Relaxed structures: Fm-3m VN(100) on I4/mcm Hf2Si(001)

5 cells of VN(100) on 1 of Hf2Si(001), with [031] along [100]; the film is strained by +0.9% and +0.9% in the plane and −0.2% along its normal. The learned potential PET-MAD placed the film on the substrate, for up to three pairs of terminations. DFT then relaxed up to 6 Å on each side of the interface, with the rest of the substrate held and the rest of the film rigid, and the same atoms of each slab alone.

The interface (20 Hf, 30 N, 10 Si and 30 V atoms), relaxed in r2SCAN+rVV10:
90
Lattice="6.5379 0 0 0 6.5379 0 0 0 38.4" pbc="T T F"
Si 6.536 0.005 7.24
Si 3.271 3.27 7.239
Hf 2.174 1.095 8.379
Hf 5.445 2.179 8.385
Hf 1.094 4.365 8.376
Hf 4.362 5.445 8.377
Si 0.001 0 9.69
Si 3.267 3.271 9.69
Hf 4.286 1.019 10.961
Hf 1.018 2.25 10.963
Hf 5.519 4.287 10.962
Hf 2.249 5.52 10.965
Si 0 0 12.275
Si 3.269 3.269 12.275
Hf 2.246 1.023 13.564
Hf 5.515 2.246 13.564
Hf 1.023 4.292 13.564
Hf 4.292 5.515 13.564
Si 0 0 14.848
Si 3.269 3.269 14.837
Hf 4.29 1.024 16.125
Hf 1.023 2.248 16.124
Hf 5.514 4.289 16.125
Hf 2.248 5.514 16.123
Si 3.269 3.27 17.473
Si 0 6.537 17.452
Hf 2.198 1.08 18.745
Hf 5.458 2.198 18.743
Hf 1.082 4.342 18.749
Hf 4.34 5.455 18.749
N 2.491 1.373 20.849
N 5.168 2.486 20.852
N 1.37 4.05 20.852
N 4.051 5.168 20.855
V 3.274 3.266 21.004
N 0.01 0.003 21.072
V 4.381 0.62 21.117
V 0.617 2.16 21.116
V 5.916 4.375 21.116
V 2.159 5.922 21.117
V 0.02 0 22.943
V 2.602 1.284 22.905
V 5.242 2.598 22.921
V 1.283 3.935 22.904
V 3.947 5.244 22.917
N 3.271 3.266 22.959
N 4.582 0.662 23.072
N 0.667 1.96 23.072
N 5.876 4.579 23.072
N 1.967 5.869 23.073
N 2.552 1.379 25.026
N 5.149 2.556 25.03
N 1.373 3.999 25.025
N 3.993 5.146 25.029
N 6.537 0.006 25.128
V 4.424 0.54 25.145
V 0.556 2.124 25.149
V 6.001 4.394 25.143
V 2.158 5.992 25.147
V 3.214 3.268 25.152
N 4.585 0.652 27.096
V 2.623 1.305 27.096
N 0.662 1.959 27.096
V 5.239 2.613 27.096
N 3.277 3.267 27.096
V 1.316 3.921 27.096
N 5.892 4.574 27.096
V 3.931 5.228 27.096
N 1.97 5.882 27.096
V 0.008 6.536 27.096
N 2.63 1.305 29.123
N 5.245 2.612 29.123
N 1.323 3.92 29.123
N 3.938 5.227 29.123
N 0.015 6.535 29.123
V 4.59 0.649 29.222
V 0.668 1.956 29.222
V 3.283 3.264 29.222
V 5.898 4.572 29.222
V 1.975 5.879 29.222
V 2.625 1.304 31.022
V 5.24 2.612 31.022
V 1.317 3.919 31.022
V 3.932 5.227 31.022
V 0.01 6.534 31.022
N 4.591 0.652 31.259
N 0.668 1.96 31.259
N 3.284 3.267 31.259
N 5.899 4.575 31.259
N 1.976 5.883 31.259

The strained slab of Fm-3m VN(100) alone (30 N and 30 V atoms), relaxed in r2SCAN+rVV10:
60
Lattice="6.5379 0 0 0 6.5379 0 0 0 24" pbc="T T F"
N 3.826 5.254 6.746
N 2.629 1.363 6.773
N 6.506 6.534 6.806
N 5.212 2.618 6.899
N 1.24 3.933 6.906
V 1.917 6.006 7.043
V 4.565 0.605 7.071
V 0.692 1.93 7.095
V 3.238 3.327 7.074
V 5.723 4.59 7.093
V 2.439 1.276 8.841
V 3.933 5.161 8.843
V 0.021 0.066 8.905
V 1.323 3.845 8.911
N 1.95 5.836 8.94
N 4.51 0.653 8.95
N 0.53 1.994 9.027
V 5.126 2.766 8.959
N 3.209 3.216 9.011
N 5.912 4.637 9.004
N 0.027 0.066 10.997
N 2.618 1.254 10.963
N 5.178 2.622 11.04
N 1.187 4.03 11.002
N 3.825 5.153 10.957
V 4.594 0.525 11.063
V 0.747 2.086 11.086
V 3.015 3.179 11.098
V 5.724 4.761 11.07
V 2.023 5.907 11.086
V 6.48 0.025 13.035
N 4.519 0.679 13.035
V 2.557 1.333 13.035
N 0.596 1.986 13.035
V 5.172 2.64 13.035
N 3.211 3.294 13.035
V 1.25 3.948 13.035
N 5.826 4.601 13.035
V 3.865 5.255 13.035
N 1.903 5.909 13.035
N 6.487 0.024 15.062
N 2.564 1.332 15.062
N 5.179 2.639 15.062
N 1.256 3.947 15.062
N 3.872 5.254 15.062
V 4.524 0.676 15.161
V 0.601 1.984 15.161
V 3.216 3.291 15.161
V 5.832 4.599 15.161
V 1.909 5.906 15.161
V 6.481 0.024 16.961
V 2.559 1.331 16.961
V 5.174 2.639 16.961
V 1.251 3.946 16.961
V 3.866 5.254 16.961
N 4.525 0.679 17.198
N 0.602 1.987 17.198
N 3.217 3.294 17.198
N 5.832 4.602 17.198
N 1.91 5.91 17.198

The interface (20 Hf, 30 N, 10 Si and 30 V atoms), relaxed in r2SCAN+rVV10:
90
Lattice="6.5379 0 0 0 6.5379 0 0 0 38.4" pbc="T T F"
Si 3.275 3.272 7.156
Hf 2.204 1.096 8.368
Hf 5.445 2.21 8.374
Hf 1.098 4.335 8.367
Hf 4.327 5.446 8.373
Si 0.001 0 9.566
Si 3.268 3.27 9.627
Hf 4.293 1.018 10.868
Hf 1.019 2.244 10.871
Hf 5.521 4.294 10.87
Hf 2.244 5.521 10.873
Si 0.001 0 12.166
Si 3.271 3.269 12.2
Hf 2.246 1.023 13.473
Hf 5.515 2.246 13.473
Hf 1.023 4.292 13.473
Hf 4.292 5.515 13.473
Si 0 0 14.749
Si 3.269 3.268 14.739
Hf 4.297 1.022 16.026
Hf 1.023 2.241 16.026
Hf 5.516 4.296 16.025
Hf 2.242 5.515 16.027
Si 3.269 3.266 17.244
Si 0 0 17.322
Hf 2.138 1.02 18.698
Hf 5.517 2.138 18.702
Hf 1.021 4.398 18.698
Hf 4.403 5.513 18.698
Si 3.269 3.269 19.618
N 1.885 0.77 20.85
N 5.763 1.887 20.866
N 0.775 4.653 20.852
N 4.654 5.761 20.851
V 6.527 0.002 21.043
V 3.877 1.104 21.107
V 1.101 2.659 21.095
V 5.443 3.872 21.114
V 2.668 5.433 21.088
N 3.275 3.269 21.328
V 1.947 0.673 22.902
V 0.67 4.592 22.918
V 4.591 5.841 22.913
N 0.001 0.005 23.021
V 5.872 1.969 22.96
N 3.926 1.262 23.08
N 1.28 2.625 23.071
N 5.237 3.917 23.092
N 2.617 5.25 23.06
V 3.227 3.157 23.258
N 1.867 0.652 25.04
N 0.761 4.538 25.044
V 3.798 1.382 25.139
N 5.876 1.966 25.099
V 1.452 2.533 25.132
N 4.52 5.926 25.051
N 3.327 3.368 25.173
V 5.389 4.056 25.173
V 2.609 5.429 25.17
V 6.437 6.347 25.176
V 1.96 0.652 27.119
N 3.922 1.306 27.119
V 5.883 1.96 27.119
N 1.307 2.614 27.119
V 3.268 3.268 27.119
N 5.229 3.921 27.119
V 0.653 4.575 27.119
N 2.614 5.229 27.119
V 4.575 5.883 27.119
N 6.537 6.537 27.119
N 1.967 0.653 29.147
N 5.89 1.961 29.147
N 3.275 3.268 29.147
N 0.66 4.576 29.147
N 4.582 5.883 29.147
V 0.005 0.001 29.246
V 3.927 1.309 29.246
V 1.312 2.616 29.246
V 5.235 3.924 29.246
V 2.62 5.232 29.246
V 1.962 0.654 31.045
V 5.885 1.961 31.045
V 3.269 3.269 31.045
V 0.654 4.576 31.045
V 4.577 5.884 31.045
N 3.928 1.306 31.283
N 1.313 2.613 31.283
N 5.236 3.921 31.283
N 2.62 5.228 31.283
N 0.005 6.536 31.283
